Relaxed structures: amorphous SiO2/HfO2 with an oxide layer of 75% Pa and 25% Sc

Each slab has the added oxide between SiO2 below and HfO2 above. Learned potentials melted, quenched and relaxed it. DFT then relaxed only its middle, for up to 12 steps.

A slab (Hf24O114Pa6Sc2Si24), relaxed in r2SCAN:
170
Lattice="10.5 0 0 0 10.5 0 0 0 29" pbc="T T F"
O 2.867 2.865 5.146
O 5.545 3.432 5.112
O 0.218 3.483 5.108
O 0.972 0.906 5.244
O 7.656 1.917 5.181
O 0.403 8.743 5.301
O 8.999 10.304 5.301
O 10.279 6.094 5.418
O 8.203 4.44 5.517
Si 1.363 2.436 5.635
Si 7.058 3.302 5.729
O 2.228 7.192 5.831
Si 0.024 10.211 5.822
Si 9.795 4.607 5.868
Si 7.805 0.562 6.046
Si 4.264 2.882 5.992
Si 0.621 7.326 6.041
O 6.435 10.212 6.042
O 4.045 9.175 6.291
O 4.459 1.349 6.521
Si 3.308 7.849 6.84
Si 5.028 10.358 6.824
O 4.31 6.599 7.129
O 4.238 3.925 7.249
O 1.403 2.57 7.256
O 6.815 3.069 7.3
O 10.083 4.404 7.48
O 0.079 10.281 7.46
O 8.265 0.832 7.591
O 0.199 7.421 7.626
O 2.075 5.135 7.661
Si 3.682 5.298 7.883
Si 1.043 3.939 8.056
O 2.537 8.238 8.228
O 6.628 5.222 8.337
O 5.268 10.115 8.403
Si 9.358 0.05 8.512
Si 6.947 3.667 8.745
Si 1.138 7.746 8.965
O 8.404 9.342 9.039
O 4.402 5.643 9.386
O 6.387 7.673 9.367
O 8.371 3.767 9.515
Si 6.004 6.101 9.522
O 9.941 1.033 9.627
O 1.048 3.806 9.649
O 6.02 2.884 9.84
Si 4.73 9.898 9.909
O 0.181 8.511 10.032
O 1.917 6.783 10.111
Si 7.336 8.775 10.081
O 3.754 0.572 10.403
O 3.996 8.538 10.431
O 6.212 9.858 10.678
O 7.017 5.724 10.778
Si 8.192 4.579 10.928
Si 9.901 1.2 11.229
Si 0.549 4.058 11.18
O 9.72 5.039 11.232
Si 2.972 7.488 11.173
Si 6.007 3.003 11.498
O 8.102 8.48 11.483
O 8.395 0.975 11.726
O 0.066 2.585 11.688
O 0.4 0.043 11.819
O 4.837 4.018 11.835
O 7.491 3.561 11.969
O 2.034 8.505 12.12
Pa 2.67 0.282 12.237
O 1.671 4.594 12.16
O 3.761 6.54 12.166
O 5.778 1.625 12.334
Pa 10.187 8.315 12.276
Sc 3.469 4.73 12.896
O 3.272 2.062 12.991
Pa 7.074 10.42 12.992
O 9.241 6.636 13.268
O 4.477 10.006 13.345
O 9.163 9.735 13.534
O 1.881 0.069 14.16
Hf 4.684 1.783 14.463
O 0.455 8.265 14.508
O 6.672 0.96 14.606
O 5.504 3.61 14.617
Si 9.061 5.889 14.681
O 6.462 8.68 14.732
O 8.271 4.465 14.784
O 10.082 1.72 14.922
O 2.959 7.012 14.877
Pa 4.181 8.646 15.145
Pa 0.166 10.357 15.328
O 10.477 5.64 15.427
O 3.231 2.779 15.494
O 8.072 6.795 15.668
O 4.327 0.147 15.929
Hf 6.38 4.757 15.896
Si 7.511 8.294 15.913
O 5.336 6.448 15.962
Hf 1.246 7.097 15.984
O 8.642 9.486 16.028
Sc 9.384 3.179 16.179
O 2.223 9.071 16.359
O 2.376 5.467 17.237
O 1.778 1.308 17.251
Hf 2.873 3.276 17.27
O 7.799 4.126 17.294
O 0.047 8.058 17.328
O 9.601 1.133 17.385
O 0.355 3.657 17.403
O 4.799 4.258 17.357
O 6.984 8.522 17.446
O 6.915 1.175 17.549
O 4.349 8.352 17.481
Hf 4.234 6.153 17.735
Hf 3.231 10.36 17.757
Hf 8.128 10.234 17.948
O 4.045 1.785 18.256
O 6.332 6.291 18.694
Pa 0.449 1.601 18.955
Hf 0.452 4.911 19.147
O 1.673 10.006 19.075
Hf 5.805 1.363 19.156
Hf 7.485 4.76 19.172
Hf 5.643 8.336 19.156
Hf 0.524 8.407 19.189
O 1.812 3.23 19.36
O 1.334 6.633 19.42
O 9.189 6.016 19.497
O 4.323 10.009 19.497
O 6.846 10.004 19.533
O 9.542 9.976 19.504
O 9.489 3.18 19.623
O 4.105 6.841 19.613
O 6.557 3.085 19.654
O 5.352 1.294 21.249
O 0.103 1.295 21.251
O 0.105 4.796 21.252
O 5.355 4.796 21.251
O 0.104 8.295 21.25
O 5.354 8.294 21.251
O 2.825 1.293 21.445
O 8.076 1.292 21.444
O 2.825 4.791 21.446
O 8.076 4.792 21.446
O 2.826 8.29 21.446
O 8.075 8.292 21.446
Hf 3.939 3.042 21.734
Hf 9.191 3.041 21.734
Hf 3.941 6.542 21.735
Hf 9.19 6.543 21.735
Hf 3.939 10.042 21.733
Hf 9.189 10.042 21.733
Hf 1.354 1.291 22.834
Hf 6.603 1.29 22.834
Hf 1.354 4.79 22.837
Hf 6.604 4.79 22.836
Hf 1.354 8.289 22.836
Hf 6.604 8.29 22.834
O 0.057 3.044 23.208
O 5.308 3.044 23.206
O 0.057 6.546 23.21
O 5.307 6.545 23.21
O 0.058 10.044 23.208
O 5.307 10.046 23.207
O 2.5 3.041 23.26
O 7.75 3.04 23.259
O 2.498 6.538 23.259
O 7.748 6.54 23.258
O 2.499 10.04 23.257
O 7.749 10.04 23.257

A slab (Hf24O114Pa6Sc2Si24), relaxed in r2SCAN:
170
Lattice="10.5 0 0 0 10.5 0 0 0 29" pbc="T T F"
O 1.528 5.65 5.03
O 10.086 7.745 5.129
O 2.357 2.89 5.231
O 7.409 8.107 5.217
O 4.692 8.739 5.17
O 2.846 0.21 5.278
O 0.362 1.265 5.305
O 2.122 8.178 5.649
O 3.949 4.829 5.654
Si 0.961 7.053 5.711
O 8.904 10.155 5.699
Si 1.901 1.433 5.793
Si 2.369 4.428 5.784
O 8.444 2.309 5.93
O 6.804 4.389 5.943
Si 8.849 8.543 5.85
Si 3.306 9.261 5.877
Si 5.981 8.136 5.981
Si 9.491 1.085 6.15
Si 5.364 5.053 6.424
O 5.612 6.641 6.464
Si 8.04 3.655 6.754
O 9.398 4.539 7.005
O 1.598 4.3 7.24
O 0.579 6.617 7.228
O 6.166 9.104 7.288
O 1.927 1.31 7.426
O 8.875 8.168 7.424
O 3.611 9.394 7.476
O 9.86 1.13 7.737
Si 0.256 5.11 7.743
O 5.057 4.369 7.855
O 7.438 3.297 8.231
Si 4.966 9.235 8.367
Si 0.757 1.27 8.542
Si 6.094 3.837 9.004
Si 8.777 8.252 9.032
O 0.139 5.232 9.347
O 4.862 7.925 9.296
O 0.999 10.373 9.304
O 5.154 0.017 9.357
O 7.79 7.108 9.547
O 0.796 2.421 9.616
O 10.262 8.076 9.662
O 8.191 9.626 9.716
O 5.256 2.807 9.94
O 2.366 8.214 9.931
O 6.61 4.934 10.024
Si 0.997 9.002 10.129
Si 3.811 7.847 10.542
Si 7.431 6.097 10.772
Si 10.415 5.328 10.958
Si 5.116 10.473 10.961
Si 1.291 2.727 11.122
O 2.838 3.135 11.057
O 3.81 6.446 11.236
Si 4.408 2.835 11.34
O 8.878 5.592 11.319
Si 8.148 9.938 11.31
O 4.277 9.173 11.492
O 9.22 0.624 11.638
O 0.283 3.878 11.552
O 0.851 9.447 11.683
O 6.596 10.365 11.671
O 4.476 1.222 11.778
O 0.873 6.37 11.813
O 6.519 6.58 11.976
O 1.11 1.528 12.216
O 8.57 8.743 12.32
Si 0.143 0.236 12.369
O 4.932 3.809 12.481
Sc 4.867 5.821 12.739
Si 1.395 6.225 13.357
O 0.954 4.729 13.829
O 2.935 6.455 13.787
O 10.397 10.268 13.9
O 5.049 7.99 13.976
Pa 5.296 9.972 14.162
O 8.022 6.824 14.327
O 0.497 7.209 14.369
Pa 9.099 8.63 14.414
O 7.37 10.064 14.467
O 9.577 2.35 14.945
O 5.519 1.353 14.968
O 2.796 2.619 15.05
O 5.082 5.193 14.98
Pa 0.937 3.36 15.356
Sc 4.687 3.155 15.599
O 6.873 3.485 15.717
Pa 4.18 6.902 15.842
Pa 7.91 1.544 15.885
Pa 7.607 5.553 15.902
O 5.099 9.345 16.135
O 9.842 4.92 16.192
O 2.134 5.099 16.218
O 2.477 7.964 16.313
Hf 0.733 6.778 16.437
O 9.047 10.293 16.442
O 9.383 7.671 16.454
O 6.247 6.909 16.588
O 4.119 3.118 17.604
O 6.901 0.881 17.689
O 8.511 2.69 17.692
O 0.858 3.084 17.782
O 3.922 5.848 17.886
O 0.783 8.245 18.025
O 0.834 0.222 18.115
O 4.035 0.389 18.097
O 8.005 5.491 18.064
Hf 5.823 9.71 18.064
Hf 2.607 4.304 18.231
O 0.742 5.658 18.225
Hf 9.571 9.431 18.207
Hf 9.645 4.25 18.397
O 4.405 8.395 18.546
O 7.468 8.597 18.529
Hf 2.519 9.528 18.525
Hf 0.79 1.667 19.537
Hf 4.37 1.823 19.492
Hf 7.693 1.773 19.497
Hf 4.124 6.785 19.642
Hf 7.822 6.848 19.577
O 2.545 2.802 19.692
O 6.071 2.851 19.695
Hf 0.719 6.988 19.728
O 9.331 0.287 19.782
O 9.525 8.055 19.807
O 9.611 2.858 19.887
O 5.963 0.244 19.983
O 2.529 5.471 20.049
O 5.99 6.101 20.032
O 2.421 8.073 19.951
O 2.415 0.271 20.107
O 9.487 5.544 20.087
O 0.729 1.463 21.714
O 4.23 1.462 21.716
O 7.732 1.464 21.715
O 0.732 6.711 21.713
O 4.231 6.712 21.711
O 7.731 6.714 21.713
O 0.735 4.186 21.91
O 4.233 4.185 21.91
O 7.733 4.187 21.909
O 0.737 9.437 21.911
O 4.233 9.435 21.911
O 7.733 9.437 21.91
Hf 2.486 0.05 22.201
Hf 5.983 0.051 22.2
Hf 9.485 0.05 22.198
Hf 2.484 5.3 22.197
Hf 5.983 5.301 22.197
Hf 9.484 5.3 22.196
Hf 0.734 2.714 23.298
Hf 4.234 2.715 23.3
Hf 7.734 2.715 23.298
Hf 0.734 7.964 23.297
Hf 4.233 7.963 23.298
Hf 7.732 7.964 23.297
O 2.481 1.422 23.67
O 5.983 1.422 23.67
O 9.484 1.418 23.67
O 2.484 3.863 23.727
O 5.984 3.862 23.724
O 9.484 3.86 23.721
O 2.485 6.671 23.667
O 5.982 6.671 23.668
O 9.482 6.668 23.668
O 2.484 9.112 23.729
O 5.983 9.112 23.726
O 9.484 9.108 23.721

A slab (Hf24O114Pa6Sc2Si24), relaxed in r2SCAN:
170
Lattice="10.5 0 0 0 10.5 0 0 0 30" pbc="T T F"
O 2.196 9.582 5.406
O 3.457 1.497 5.545
O 4.907 9.695 5.564
O 2.229 6.995 5.691
O 3.56 4.339 5.788
O 10.252 8.343 5.921
Si 3.481 10.419 5.976
Si 1.383 8.343 6.125
O 7.583 8.795 6.176
Si 3.714 2.834 6.475
Si 2.72 5.62 6.455
Si 6.082 9.27 6.641
O 10.402 2.577 6.686
O 9.355 0.16 6.761
O 1.267 4.969 6.775
Si 9.071 9.065 6.832
O 5.261 2.635 6.995
Si 0.986 3.529 7.449
O 6.335 0.138 7.456
Si 9.438 1.567 7.542
O 5.471 8.047 7.505
O 2.467 2.821 7.572
O 3.37 10.364 7.617
O 7.912 2.169 7.695
O 3.667 6.087 7.701
O 1.453 8.596 7.731
Si 6.341 1.71 7.811
O 9.073 8.654 8.421
Si 4.519 7.212 8.514
Si 2.511 9.425 8.634
O 0.241 3.894 8.823
O 10.253 1.353 8.936
O 9.43 6.233 9.161
O 3.45 8.221 9.224
O 5.969 1.864 9.387
O 5.371 6.495 9.66
Si 9.043 7.692 9.692
O 1.853 10.365 9.719
Si 10.033 4.884 9.92
Si 0.722 0.944 10.138
O 7.59 7.7 10.407
O 1.492 2.223 10.72
O 10.2 8.114 10.727
O 8.688 4.497 10.769
Si 6.255 6.937 10.929
Si 6.1 1.559 10.972
O 0.675 4.78 11.111
O 6.087 10.415 11.164
O 10.394 0.164 11.291
O 7.603 1.917 11.498
O 4.863 2.182 11.794
Si 0.992 3.328 11.827
O 6.561 5.62 11.798
Si 0.19 9.167 11.822
O 5.428 7.959 11.895
O 1.778 8.912 12.126
Si 8.053 5.081 12.17
O 10.086 2.682 12.361
Si 5.592 9.503 12.364
Si 8.535 2.357 12.75
O 8.839 6.367 12.795
O 4.101 10.05 12.806
O 2.165 3.396 12.916
O 7.916 3.817 13.187
Sc 3.602 2.121 13.284
O 9.982 9.026 13.251
Si 2.631 9.602 13.292
O 2.013 0.502 13.811
O 6.406 9.435 13.766
O 8.543 1.219 13.93
O 5.852 1.663 14.349
O 2.88 8.49 14.508
Pa 9.226 7.514 14.611
O 0.865 6.563 14.937
O 0.233 2.597 15.006
O 4.194 6.105 14.955
O 9.068 5.237 15.096
O 7.122 6.864 15.157
Pa 0.142 0.641 15.278
O 3.843 2.95 15.335
Pa 5.238 7.845 15.306
Hf 7.189 0.31 15.351
O 8.584 9.34 15.395
Si 1.729 7.795 15.53
Si 5.386 2.53 15.616
Sc 0.227 4.391 15.749
O 0.675 8.995 15.749
O 5.969 4.015 16.037
O 5.884 9.405 16.29
O 1.72 1.113 16.633
O 8.813 1.14 16.56
Pa 3.808 4.939 16.726
Pa 7.732 5.215 16.693
O 5.897 1.572 16.818
O 1.917 4.492 16.829
O 2.564 7.333 16.843
O 9.141 6.851 17.086
O 9.324 3.898 17.235
O 5.404 6.533 17.184
Hf 2.021 1.576 18.5
O 4.099 3.35 18.513
O 0.235 0.523 18.565
Pa 9.073 1.909 18.602
O 7.313 0.636 18.741
O 3.896 0.739 18.696
O 7.218 3.259 18.733
O 7.399 5.881 18.764
O 0.354 8.456 18.791
Hf 5.619 1.797 18.935
O 0.576 2.989 18.91
Hf 2.138 7.427 18.905
O 3.998 8.47 18.871
O 3.529 5.882 19.037
O 7.393 8.34 18.96
Hf 9.221 7.167 19.119
Hf 5.66 7.215 19.187
O 0.761 5.986 19.282
O 2.054 0.461 20.327
Hf 4.005 4.38 20.318
Hf 7.386 4.523 20.345
Hf 0.309 9.845 20.3
Hf 7.382 9.831 20.34
Hf 3.876 9.887 20.311
Hf 0.308 4.377 20.35
O 5.618 0.463 20.533
O 9.112 0.476 20.474
O 5.641 5.69 20.53
O 9.105 5.664 20.512
O 5.607 3.127 20.749
O 9.085 3.179 20.708
O 2.197 3.59 20.819
O 2.159 8.394 20.752
O 9.173 8.449 20.802
O 5.628 8.463 20.838
O 0.389 9.628 22.449
O 3.886 9.627 22.448
O 0.39 4.379 22.467
O 3.889 4.378 22.468
O 7.391 4.38 22.467
O 7.388 9.627 22.451
O 0.39 7.101 22.65
O 0.391 1.856 22.658
O 3.894 1.854 22.657
O 7.393 1.856 22.659
O 3.891 7.102 22.651
O 7.39 7.101 22.65
Hf 2.14 8.219 22.933
Hf 5.641 8.218 22.933
Hf 9.141 8.217 22.933
Hf 2.143 2.97 22.953
Hf 5.642 2.97 22.954
Hf 9.141 2.972 22.953
Hf 0.391 0.381 24.036
Hf 3.892 0.38 24.036
Hf 7.392 0.381 24.038
Hf 0.39 5.637 24.046
Hf 3.89 5.638 24.047
Hf 7.39 5.638 24.048
O 2.139 4.346 24.422
O 5.64 4.346 24.422
O 9.139 4.346 24.422
O 2.142 9.593 24.401
O 5.639 9.592 24.4
O 9.143 9.591 24.401
O 2.142 1.531 24.473
O 5.644 1.531 24.475
O 9.142 1.53 24.475
O 2.139 6.787 24.466
O 5.64 6.788 24.468
O 9.14 6.787 24.468

A slab (Hf24O114Pa6Sc2Si24), relaxed in r2SCAN:
170
Lattice="10.5 0 0 0 10.5 0 0 0 30" pbc="T T F"
O 2.8 1.732 5.475
O 3.78 4.45 5.569
O 2.109 9.531 5.708
O 5.702 6.305 5.824
O 2.849 6.98 5.901
Si 4.111 5.93 6.219
Si 3.501 2.99 6.258
O 8.087 7.658 6.294
Si 2.239 0.499 6.406
Si 1.842 8.138 6.55
O 0.204 7.961 6.606
O 4.866 2.257 6.748
O 8.111 5.045 6.696
Si 7.133 6.383 6.696
O 0.777 1.049 6.833
O 9.102 10.183 6.811
O 8.94 2.442 7.121
Si 9.228 8.556 7.063
Si 9.775 1.052 7.42
O 2.535 3.349 7.522
O 3.264 0.193 7.687
Si 8.142 3.76 7.722
O 4.159 5.885 7.843
O 6.579 3.515 7.999
O 2.259 8.384 8.118
Si 5.511 2.351 8.222
O 6.653 6.576 8.238
O 4.837 8.443 8.252
Si 3.508 9.333 8.581
Si 5.133 6.892 8.687
O 8.918 8.432 8.654
O 6.283 1.079 8.868
O 9.939 0.973 9.04
Si 2.794 3.078 9.092
O 8.663 4.085 9.232
O 4.367 2.756 9.291
O 1.85 1.905 9.61
O 2.68 4.462 9.986
O 3.603 9.939 10.043
Si 0.439 1.465 10.227
O 4.551 6.537 10.172
Si 8.538 8.616 10.249
Si 6.898 0.862 10.345
O 7.763 10.024 10.368
Si 8.806 3.337 10.636
O 7.768 2.128 10.8
O 10.288 2.776 10.897
Si 3.702 5.315 10.924
O 7.552 7.537 11.044
O 9.887 8.618 11.138
O 5.635 0.847 11.32
Si 4.265 0.014 11.401
O 0.645 0.373 11.389
O 4.916 4.369 11.545
O 8.509 4.449 11.731
O 1.915 8.554 11.99
Si 0.52 9.346 12.037
O 3.216 0.952 12.158
O 4.718 9.171 12.182
O 3.017 5.903 12.288
Si 7.175 7.339 12.636
O 5.715 6.494 12.894
O 1.907 3.317 12.983
Si 5.329 4.877 13.016
Si 8.227 4.708 13.266
O 8.201 6.298 13.395
Pa 3.517 8.046 13.387
O 7.13 8.651 13.511
O 6.699 4.129 13.609
O 0.234 9.654 13.595
Pa 1.984 1.487 13.778
O 4.355 4.31 14.181
O 9.227 3.955 14.254
Hf 2.227 4.919 14.295
O 0.568 6.077 14.268
O 2.865 9.92 14.423
O 10.132 1.454 14.553
O 3.348 6.693 14.742
O 4.021 1.719 14.876
Si 9.156 2.594 15.115
O 9.223 8.045 15.248
O 7.549 2.283 15.426
Hf 5.553 2.965 15.441
O 1.745 3.138 15.42
Si 10.425 6.972 15.448
Sc 7.221 8.772 15.476
O 5.221 9.129 15.514
Sc 10.433 9.745 15.536
O 1.07 7.968 16.108
Hf 3.978 10.492 16.077
O 1.767 0.622 16.309
O 8.447 10.306 16.253
O 2.236 5.326 16.38
O 9.596 2.793 16.686
O 5.415 4.449 16.705
O 9.941 6.067 16.749
O 5.471 1.34 16.829
O 6.986 7.428 17.132
Pa 1.357 2.392 17.363
Pa 8.135 1.311 17.647
Pa 1.671 6.38 17.911
O 3.623 7.557 17.888
Pa 5.287 6.139 18.047
O 10.306 0.874 18.239
Hf 8.658 6.845 18.153
O 3.779 10.187 18.219
O 0.779 4.171 18.284
O 9.913 8.517 18.311
O 3.356 2.405 18.475
O 6.733 2.578 18.607
O 3.464 5.156 18.723
O 7.2 5.344 18.691
O 6.834 10.411 18.688
Hf 5.055 1.221 18.939
O 10.3 6.234 19.427
O 5.396 7.794 19.693
Hf 3.609 8.806 19.658
O 9.026 2.583 19.845
O 1.856 7.75 19.758
O 8.269 7.675 20.044
Hf 3.344 3.7 20.145
Hf 10.409 1.085 20.225
O 1.307 2.486 20.151
Hf 6.891 3.865 20.19
Hf 10.402 4.25 20.161
Hf 10.402 8.305 20.189
Hf 6.92 9.092 20.224
O 5.037 2.491 20.465
O 5.199 4.969 20.561
O 1.259 10.097 20.585
O 5.024 10.206 20.58
O 8.795 10.207 20.665
O 1.724 4.947 20.756
O 8.557 4.887 20.794
O 3.357 3.7 22.31
O 6.857 3.699 22.312
O 10.357 3.701 22.314
O 3.358 8.949 22.311
O 6.857 8.95 22.311
O 10.356 8.951 22.31
O 3.357 0.976 22.506
O 6.858 0.977 22.508
O 10.357 0.978 22.507
O 3.357 6.227 22.508
O 6.859 6.226 22.508
O 10.358 6.229 22.504
Hf 1.607 5.115 22.796
Hf 5.107 5.115 22.796
Hf 8.608 5.114 22.795
Hf 1.606 10.365 22.793
Hf 5.107 10.364 22.795
Hf 8.606 10.365 22.795
Hf 3.357 2.45 23.894
Hf 6.857 2.452 23.896
Hf 10.358 2.45 23.896
Hf 3.358 7.7 23.895
Hf 6.859 7.699 23.895
Hf 10.358 7.699 23.893
O 1.606 1.304 24.318
O 5.107 1.304 24.319
O 8.608 1.306 24.32
O 1.61 3.745 24.268
O 5.103 3.745 24.268
O 8.604 3.746 24.27
O 1.606 6.554 24.32
O 5.108 6.554 24.32
O 8.61 6.554 24.32
O 1.605 8.995 24.266
O 5.107 8.995 24.268
O 8.606 8.995 24.268

A slab (Hf24O114Pa6Sc2Si24), relaxed in r2SCAN:
170
Lattice="10.5 0 0 0 10.5 0 0 0 30" pbc="T T F"
O 2.996 5.014 5.283
O 5.246 6.572 5.623
O 5.366 3.873 5.684
Si 4.455 5.193 5.986
O 0.257 4.085 6.247
O 7.318 8.254 6.218
O 7.016 1.911 6.422
Si 1.819 4.564 6.35
O 10.146 8.079 6.572
Si 5.887 7.631 6.708
O 3.101 0.407 6.804
Si 5.922 2.995 6.944
O 2.465 3.141 6.871
O 1.563 6.036 7.014
O 4.772 8.794 6.961
Si 8.675 8.676 7.056
O 8.685 10.321 7.105
O 2.119 8.527 7.39
Si 8.118 1.306 7.456
Si 0.922 7.451 7.453
Si 3.418 9.474 7.537
Si 3.167 1.871 7.552
O 9.255 2.443 7.567
O 4.248 5.209 7.643
O 4.739 2.2 7.7
Si 10.026 3.853 7.7
O 6.521 4.073 8.035
O 9.201 5.213 8.101
O 6.17 6.789 8.081
O 8.483 7.932 8.481
Si 5.619 5.339 8.554
O 7.323 1.287 8.871
O 0.644 3.569 8.854
O 0.328 7.123 8.946
O 2.486 1.594 9.007
Si 9.276 6.598 9
O 3.622 9.763 9.139
Si 3.556 0.647 9.981
O 5.091 5.218 10.056
O 5.113 1.108 10.237
O 8.464 6.27 10.338
Si 6.724 1.307 10.351
Si 1.078 3.712 10.404
O 2.699 3.877 10.387
Si 3.921 4.692 11.041
O 7.667 0.201 11.081
O 0.403 5.029 11.115
O 6.924 2.71 11.161
O 0.566 2.484 11.356
O 3.037 0.434 11.501
O 3.296 5.926 11.848
Si 7.868 6.431 11.826
O 4.711 3.71 12.095
O 6.955 5.148 12.123
O 7.053 7.792 12.053
Si 6.369 3.675 12.334
Si 8.495 0.17 12.491
O 4.968 9.344 12.535
Si 10.467 5.406 12.647
O 8.879 1.746 12.808
Si 10.361 2.408 12.833
O 9.173 6.338 12.773
O 9.877 9.89 12.753
Si 3.747 10.366 12.87
Si 6.361 8.774 13.164
Si 2.679 5.783 13.346
O 10.233 3.958 13.399
O 1.129 6.271 13.355
O 7.362 10.035 13.468
O 2.626 4.226 13.846
O 2.606 9.654 13.765
O 4.322 1.006 13.906
O 6.365 3.316 13.896
O 0.715 1.637 13.97
Sc 0.722 10.085 14.228
Sc 4.263 3.091 14.288
O 3.593 6.694 14.277
O 6.179 7.968 14.543
O 7.77 5.981 15.545
O 4.852 4.417 15.724
O 2.972 2.339 15.785
Pa 1.177 3.359 15.897
O 7.735 2.401 15.984
O 1.696 0.104 16.074
Pa 3.711 0.065 16.115
O 9.896 9.461 16.059
O 7.165 9.933 16.129
Pa 6.911 4.262 16.172
O 2.331 8.194 16.252
O 10.113 4.578 16.378
Pa 3.672 6.586 16.372
Hf 8.621 0.713 16.451
Pa 7.191 7.919 16.486
O 2.135 5.223 16.602
O 10.359 1.815 16.769
O 4.893 8.629 16.834
O 4.982 1.23 17.161
O 5.843 6.172 17.329
Hf 0.919 9.118 17.371
O 8.539 6.523 18.232
O 3.108 9.996 18.324
O 8.494 0.741 18.385
O 1.188 3.427 18.355
O 6.396 3.696 18.43
Pa 10.329 5.406 18.45
O 0.823 7.366 18.444
O 7.146 8.634 18.504
O 3.585 6.934 18.606
O 9.112 3.587 18.669
O 3.913 3.706 18.799
O 0.606 10.498 18.777
Hf 10.336 1.885 18.911
Hf 4.937 8.812 18.922
Hf 5.146 2.026 19.052
Hf 5.128 5.405 19.229
O 5.748 0.021 19.515
O 5.74 7.301 19.963
Hf 2.426 3.583 20.15
O 1.27 5.342 20.13
Hf 7.754 7.125 20.102
Hf 7.676 0.163 20.161
Hf 7.794 3.643 20.186
Hf 2.244 7.175 20.238
Hf 2.176 10.455 20.229
O 1.265 1.876 20.377
O 6.601 2.048 20.418
O 3.757 1.797 20.534
O 6.62 5.21 20.501
O 9.079 1.78 20.627
O 9.113 5.458 20.558
O 1.213 8.796 20.641
O 3.719 8.874 20.613
O 8.631 8.896 20.646
O 3.72 5.364 20.713
O 2.588 0.117 22.308
O 7.839 0.117 22.297
O 2.589 3.596 22.307
O 7.84 3.595 22.299
O 2.601 7.106 22.303
O 7.852 7.106 22.294
O 5.117 0.107 22.503
O 10.369 0.108 22.504
O 5.118 3.601 22.503
O 10.369 3.601 22.505
O 5.128 7.105 22.491
O 10.38 7.104 22.494
Hf 4.001 1.855 22.794
Hf 9.252 1.853 22.787
Hf 4.013 5.354 22.785
Hf 9.265 5.352 22.781
Hf 4.012 8.855 22.787
Hf 9.265 8.854 22.779
Hf 1.343 0.105 23.895
Hf 6.596 0.106 23.886
Hf 1.344 3.601 23.894
Hf 6.596 3.601 23.887
Hf 1.35 7.103 23.888
Hf 6.602 7.104 23.879
O 7.897 5.353 24.249
O 7.897 8.857 24.248
O 0.195 1.853 24.317
O 2.639 1.856 24.276
O 5.447 1.855 24.316
O 7.889 1.855 24.267
O 0.206 5.357 24.312
O 2.647 5.353 24.258
O 5.457 5.359 24.307
O 0.205 8.851 24.31
O 2.646 8.857 24.259
O 5.458 8.852 24.309
